Relaxed structures: Fm-3m Pt(111) on P63/mmc Ti2GaN(0001)

13 cells of Pt(111) on 12 of Ti2GaN(0001), with [13-4] along [1-100]; the film is strained by +3.3% and +3.3% in the plane and −3.9% along its normal. The learned potential PET-MAD placed the film on the substrate, for up to three pairs of terminations. DFT then relaxed up to 6 Å on each side of the interface, with the rest of the substrate held and the rest of the film rigid, and the same atoms of each slab alone.

The interface (Ga24N24Pt78Ti48), relaxed in r2SCAN+rVV10:
174
Lattice="0 10.3682 0 -8.9791 -5.1841 0 0 0 38.4" pbc="T T F"
Ga -5.989 -3.457 7.129
Ga -7.485 -0.865 7.129
Ga -4.492 -0.865 7.129
Ga -1.499 -0.865 7.129
Ga -5.989 1.727 7.129
Ga -2.996 1.727 7.129
Ga -0.003 1.727 7.129
Ga -7.485 4.319 7.129
Ga -4.492 4.319 7.129
Ga -1.499 4.319 7.129
Ga -2.996 6.911 7.129
Ga -0.003 6.911 7.129
Ti -7.486 -4.32 9.286
Ti -5.99 -1.728 9.286
Ti -2.997 -1.728 9.286
Ti -7.486 0.864 9.286
Ti -4.493 0.864 9.286
Ti -1.5 0.864 9.286
Ti -5.99 3.456 9.286
Ti -2.997 3.456 9.286
Ti -0.004 3.456 9.286
Ti -4.493 6.048 9.286
Ti -1.5 6.048 9.286
Ti -0.004 8.64 9.286
N -7.487 -2.59 10.439
N -4.494 -2.591 10.439
N -5.991 0.002 10.439
N -2.998 0.002 10.439
N -0.005 0.001 10.439
N -7.487 2.593 10.439
N -4.494 2.593 10.439
N -1.501 2.594 10.439
N -5.991 5.186 10.439
N -2.998 5.186 10.439
N -0.005 5.186 10.439
N -1.501 7.778 10.439
Ti -5.991 -3.455 11.595
Ti -7.488 -0.863 11.595
Ti -4.495 -0.863 11.595
Ti -1.502 -0.863 11.595
Ti -5.991 1.729 11.595
Ti -2.998 1.729 11.595
Ti -0.005 1.729 11.595
Ti -7.488 4.321 11.595
Ti -4.495 4.321 11.595
Ti -1.502 4.321 11.595
Ti -2.998 6.913 11.595
Ti -0.005 6.913 11.595
Ga -7.483 -4.32 13.73
Ga -5.986 -1.728 13.73
Ga -2.993 -1.728 13.73
Ga -7.483 0.864 13.73
Ga -4.49 0.864 13.73
Ga -1.496 0.864 13.73
Ga -5.986 3.456 13.73
Ga -2.993 3.456 13.73
Ga 0 3.456 13.73
Ga -4.49 6.048 13.73
Ga -1.496 6.048 13.73
Ga 0 8.64 13.73
Ti -7.479 -0.861 15.889
Ti -4.505 -0.878 15.882
Ti -5.993 1.74 15.869
Ti -3.001 1.712 15.867
Ti -0.007 1.728 15.888
Ti -7.485 4.339 15.885
Ti -4.472 4.317 15.868
Ti -1.478 4.308 15.884
Ti -5.984 6.905 15.887
Ti -2.974 6.901 15.895
Ti -0.002 6.93 15.896
Ti -1.514 9.489 15.894
N -7.483 -2.593 17.003
N -8.951 -0.014 17.024
N -6.006 -0.006 17.03
N -3.028 -0.037 17.036
N -0.005 0.028 17.023
N -7.494 2.636 17.036
N -4.49 2.59 17.008
N -1.483 2.574 17.033
N -5.98 5.201 17.027
N -2.946 5.169 17.039
N -4.51 7.755 17.02
N -1.496 7.773 17.087
Ti -7.498 -4.291 18.23
Ti -5.996 -1.755 18.224
Ti -8.949 -1.733 18.237
Ti -7.456 0.928 18.178
Ti -4.52 0.866 18.17
Ti -1.566 0.851 18.173
Ti -2.986 3.422 18.173
Ti -5.968 3.481 18.173
Ti -4.451 5.988 18.174
Ti -1.427 6.008 18.225
Ti -3.058 8.59 18.229
Ti -0.009 8.719 18.22
Pt -3.133 1.599 20.23
Pt -6.012 1.913 20.228
Pt -4.318 4.266 20.225
Pt -2.054 -1.126 20.322
Pt -4.95 -0.608 20.276
Pt -8.109 -0.08 20.321
Pt -0.357 0.873 20.314
Pt -1.502 3.805 20.28
Pt -7.031 4.606 20.277
Pt -2.422 6.54 20.346
Pt -4.993 7.053 20.313
Pt -7.452 -2.564 20.35
Pt -8.888 2.423 20.353
Pt -6.45 6.481 22.547
Pt -4.135 -1.796 22.56
Pt -6.856 -1.028 22.556
Pt -2.113 0.354 22.588
Pt -4.841 0.993 22.57
Pt -7.605 1.683 22.6
Pt -0.147 2.396 22.55
Pt -2.916 3.092 22.57
Pt -5.69 3.727 22.572
Pt -8.468 4.516 22.556
Pt -0.861 5.122 22.561
Pt -3.717 5.784 22.593
Pt -1.489 7.804 22.62
Pt -8.002 -4.167 24.742
Pt -5.852 -2.236 24.747
Pt -8.609 -1.33 24.746
Pt -3.759 -0.204 24.767
Pt -6.51 0.565 24.779
Pt -1.72 1.871 24.773
Pt -4.497 2.598 24.773
Pt -7.284 3.379 24.767
Pt -2.436 4.632 24.77
Pt -5.245 5.37 24.779
Pt -0.327 6.604 24.78
Pt -3.114 7.366 24.781
Pt -1.051 9.401 24.778
Pt -7.487 -2.583 26.921
Pt -2.652 -1.387 26.921
Pt -5.415 -0.589 26.921
Pt -8.178 0.208 26.921
Pt -0.58 0.607 26.921
Pt -3.343 1.405 26.921
Pt -6.106 2.202 26.921
Pt -8.868 3 26.921
Pt -1.271 3.398 26.921
Pt -4.033 4.196 26.921
Pt -6.796 4.994 26.921
Pt -1.961 6.19 26.921
Pt -4.724 6.987 26.921
Pt -4.261 -1.783 29.079
Pt -7.024 -0.986 29.079
Pt -2.189 0.211 29.079
Pt -4.952 1.008 29.079
Pt -7.714 1.806 29.079
Pt -0.117 2.204 29.079
Pt -2.88 3.002 29.079
Pt -5.642 3.8 29.079
Pt -8.405 4.597 29.079
Pt -0.807 4.996 29.079
Pt -3.57 5.793 29.079
Pt -6.333 6.591 29.079
Pt -1.498 7.787 29.079
Pt -7.94 -4.172 31.273
Pt -5.868 -2.178 31.273
Pt -8.631 -1.381 31.273
Pt -3.796 -0.184 31.273
Pt -6.559 0.613 31.273
Pt -1.724 1.809 31.273
Pt -4.487 2.607 31.273
Pt -7.25 3.405 31.273
Pt -2.415 4.601 31.273
Pt -5.178 5.399 31.273
Pt -0.343 6.595 31.273
Pt -3.106 7.392 31.273
Pt -1.033 9.386 31.273

The strained slab of Fm-3m Pt(111) alone (Pt78), relaxed in r2SCAN+rVV10:
78
Lattice="0 10.3682 0 -8.9791 -5.1841 0 0 0 24" pbc="T T F"
Pt -7.487 -2.6 6.592
Pt -2.654 -1.402 6.591
Pt -5.415 -0.604 6.591
Pt -8.179 0.193 6.592
Pt -0.581 0.589 6.591
Pt -3.345 1.39 6.59
Pt -6.103 2.186 6.59
Pt -8.866 2.985 6.59
Pt -1.273 3.381 6.591
Pt -4.034 4.177 6.59
Pt -6.795 4.975 6.591
Pt -1.961 6.17 6.591
Pt -4.722 6.971 6.592
Pt -4.258 -1.794 8.789
Pt -7.02 -0.995 8.788
Pt -2.187 0.2 8.788
Pt -4.949 0.999 8.79
Pt -7.71 1.798 8.788
Pt -0.113 2.194 8.788
Pt -2.875 2.991 8.79
Pt -5.637 3.791 8.79
Pt -8.401 4.589 8.789
Pt -0.802 4.985 8.789
Pt -3.565 5.782 8.788
Pt -6.328 6.581 8.788
Pt -1.494 7.777 8.786
Pt -7.944 -4.179 10.934
Pt -5.873 -2.185 10.933
Pt -8.636 -1.388 10.934
Pt -3.801 -0.192 10.933
Pt -6.565 0.606 10.934
Pt -1.728 1.801 10.934
Pt -4.491 2.6 10.934
Pt -7.254 3.399 10.933
Pt -2.418 4.594 10.933
Pt -5.181 5.393 10.934
Pt -0.347 6.589 10.933
Pt -3.109 7.386 10.933
Pt -1.038 9.378 10.933
Pt -7.484 -2.58 13.081
Pt -2.649 -1.384 13.081
Pt -5.412 -0.586 13.081
Pt -8.175 0.212 13.081
Pt -0.577 0.61 13.081
Pt -3.34 1.408 13.081
Pt -6.103 2.205 13.081
Pt -8.866 3.003 13.081
Pt -1.268 3.402 13.081
Pt -4.031 4.199 13.081
Pt -6.793 4.997 13.081
Pt -1.959 6.193 13.081
Pt -4.721 6.991 13.081
Pt -4.258 -1.78 15.239
Pt -7.021 -0.982 15.239
Pt -2.186 0.214 15.239
Pt -4.949 1.012 15.239
Pt -7.712 1.809 15.239
Pt -0.114 2.208 15.239
Pt -2.877 3.005 15.239
Pt -5.64 3.803 15.239
Pt -8.402 4.6 15.239
Pt -0.805 4.999 15.239
Pt -3.567 5.797 15.239
Pt -6.33 6.594 15.239
Pt -1.495 7.791 15.239
Pt -7.938 -4.169 17.433
Pt -5.866 -2.175 17.433
Pt -8.628 -1.377 17.433
Pt -3.793 -0.181 17.433
Pt -6.556 0.617 17.433
Pt -1.721 1.813 17.433
Pt -4.484 2.61 17.433
Pt -7.247 3.408 17.433
Pt -2.412 4.604 17.433
Pt -5.175 5.402 17.433
Pt -0.34 6.598 17.433
Pt -3.103 7.396 17.433
Pt -1.031 9.389 17.433
